Relaxed structures: Mg0.25Zn0.75O/Mg0.125Zn0.875O on GaN(0001)

Each layer is strained to the substrate's lattice, and an alloy is one quasirandom cell.

A superlattice of the two layers (Mg10O48Zn38), relaxed in r2SCAN:
96
Lattice="6.364 0 0 -3.182 5.5114 0 0 0 31.656" pbc="T T T"
O 1.579 0.922 0.665
O 4.782 0.92 0.665
O -0.001 3.652 0.651
O 3.179 3.674 0.663
Mg -0.002 1.831 1.326
Zn 3.181 1.829 1.332
Zn -1.582 4.592 1.33
Zn 1.579 4.592 1.338
O 3.179 1.836 3.299
O -0.005 1.855 3.274
O -1.583 4.589 3.296
O 1.572 4.586 3.305
Zn 1.569 0.919 3.96
Zn 4.787 0.92 3.965
Mg -0.01 3.669 3.959
Zn 3.181 3.685 3.961
O 1.603 0.929 5.926
O 4.767 0.914 5.931
O 0.019 3.684 5.908
O 3.172 3.671 5.928
Zn -0.004 1.843 6.59
Mg 3.192 1.844 6.568
Zn -1.589 4.588 6.576
Mg 1.599 4.598 6.581
O 3.185 1.838 8.522
O -1.588 4.591 8.547
O 1.591 4.593 8.533
O 0 1.839 8.558
Zn 1.603 0.92 9.22
Zn 4.765 0.914 9.227
Zn 0.005 3.681 9.236
Zn 3.179 3.671 9.222
O 1.581 0.922 11.186
O 4.784 0.922 11.19
O 0.001 3.655 11.201
O 3.182 3.672 11.185
Mg 0.001 1.827 11.856
Zn 3.182 1.827 11.856
Zn -1.587 4.596 11.858
Zn 1.588 4.596 11.86
O 3.181 1.836 13.823
O 0 1.858 13.811
O -1.58 4.589 13.826
O 1.578 4.589 13.828
Zn 1.58 0.918 14.497
Zn 4.783 0.919 14.497
Mg -0.001 3.679 14.494
Zn 3.182 3.682 14.49
O -0.001 3.649 16.448
O 1.578 0.92 16.464
O 4.786 0.92 16.464
O 3.182 3.673 16.458
Mg 0 1.83 17.135
Zn 3.182 1.827 17.126
Zn -1.58 4.589 17.132
Zn 1.579 4.589 17.131
O 3.182 1.835 19.098
O 0 1.855 19.087
O -1.578 4.586 19.103
O 1.577 4.586 19.102
Zn 1.578 0.918 19.773
Zn 4.786 0.918 19.773
Mg 0 3.672 19.776
Zn 3.182 3.681 19.769
O 1.589 0.918 21.744
O 4.775 0.918 21.744
O 0 3.674 21.731
O 3.182 3.676 21.743
Zn 0 1.843 22.433
Zn 3.182 1.837 22.422
Zn -1.587 4.59 22.429
Zn 1.587 4.59 22.429
O 0 1.838 24.402
O 3.182 1.837 24.393
O -1.589 4.592 24.397
O 1.589 4.592 24.397
Zn 1.594 0.917 25.08
Zn 4.769 0.917 25.079
Zn 0 3.677 25.088
Zn 3.182 3.674 25.075
O 1.579 0.923 27.047
O 4.785 0.923 27.047
O 3.182 3.674 27.042
O 0 3.655 27.056
Mg 0 1.829 27.716
Zn 3.182 1.829 27.711
Zn -1.587 4.596 27.717
Zn 1.587 4.596 27.717
O 3.182 1.838 29.681
O -0.001 1.861 29.673
O -1.58 4.59 29.687
O 1.579 4.59 29.686
Zn 3.181 3.683 30.35
Zn 1.581 0.921 30.355
Zn 4.782 0.92 30.355
Mg 0 3.682 30.355

A superlattice of the two layers (Mg10O48Zn38), relaxed in r2SCAN:
96
Lattice="6.364 0 0 -3.182 5.5114 0 0 0 31.656" pbc="T T T"
O -0.003 1.848 0.663
O 3.181 1.837 0.662
O -1.584 4.587 0.66
O 1.575 4.585 0.667
Zn 1.581 0.913 1.334
Zn 4.779 0.915 1.339
Mg -0.008 3.672 1.321
Zn 3.181 3.683 1.335
O 1.605 0.928 3.302
O 4.764 0.913 3.307
O 0.019 3.685 3.274
O 3.172 3.67 3.305
Mg 3.192 1.844 3.95
Zn -0.004 1.844 3.957
Zn -1.588 4.587 3.953
Mg 1.598 4.597 3.955
O -0.001 1.838 5.93
O 3.184 1.839 5.904
O -1.59 4.591 5.925
O 1.592 4.593 5.908
Zn 1.6 0.919 6.601
Zn 4.764 0.914 6.606
Zn 0.006 3.681 6.609
Zn 3.178 3.672 6.604
O 1.582 0.923 8.566
O 4.781 0.92 8.569
O 0.002 3.657 8.574
O 3.18 3.672 8.567
Mg 0 1.828 9.222
Zn 3.182 1.828 9.239
Zn -1.587 4.596 9.23
Zn 1.586 4.595 9.245
O 3.181 1.836 11.206
O -0.002 1.856 11.173
O -1.581 4.589 11.199
O 1.574 4.587 11.211
Zn 1.569 0.919 11.866
Zn 4.791 0.922 11.87
Mg -0.008 3.669 11.867
Zn 3.184 3.685 11.868
O 1.605 0.93 13.831
O 4.769 0.917 13.835
O 0.023 3.687 13.818
O 3.176 3.672 13.835
Zn -0.001 1.842 14.499
Mg 3.193 1.844 14.477
Zn -1.588 4.591 14.488
Mg 1.607 4.603 14.486
O 3.183 1.839 16.431
O 1.576 4.585 16.438
O -0.001 1.852 16.466
O -1.579 4.586 16.459
Zn 1.592 0.918 17.124
Zn 4.772 0.91 17.126
Mg 0.003 3.678 17.129
Zn 3.176 3.68 17.123
O 1.59 0.919 19.094
O 4.773 0.918 19.096
O -0.001 3.674 19.08
O 3.18 3.676 19.095
Zn -0.001 1.842 19.78
Zn 3.181 1.838 19.774
Zn -1.588 4.591 19.776
Zn 1.586 4.59 19.778
O -0.001 1.838 21.747
O 3.181 1.837 21.742
O -1.591 4.592 21.743
O 1.589 4.592 21.744
Zn 1.594 0.916 22.426
Zn 4.769 0.916 22.426
Zn -0.001 3.678 22.432
Zn 3.182 3.675 22.424
O 1.579 0.921 24.392
O 4.783 0.921 24.392
O -0.001 3.656 24.399
O 3.181 3.674 24.389
Mg -0.001 1.829 25.055
Zn 3.181 1.828 25.055
Zn -1.587 4.595 25.066
Zn 1.585 4.595 25.066
O 3.181 1.837 27.025
O -0.001 1.858 27.009
O -1.579 4.588 27.036
O 1.576 4.588 27.035
Zn 1.577 0.922 27.696
Zn 4.786 0.921 27.696
Mg -0.001 3.673 27.706
Zn 3.18 3.682 27.696
O 1.589 0.92 29.666
O 4.773 0.919 29.667
O -0.001 3.675 29.66
O 3.18 3.675 29.668
Zn 3.182 1.838 30.348
Zn -1.592 4.594 30.35
Zn -0.001 1.838 30.354
Zn 1.589 4.594 30.354
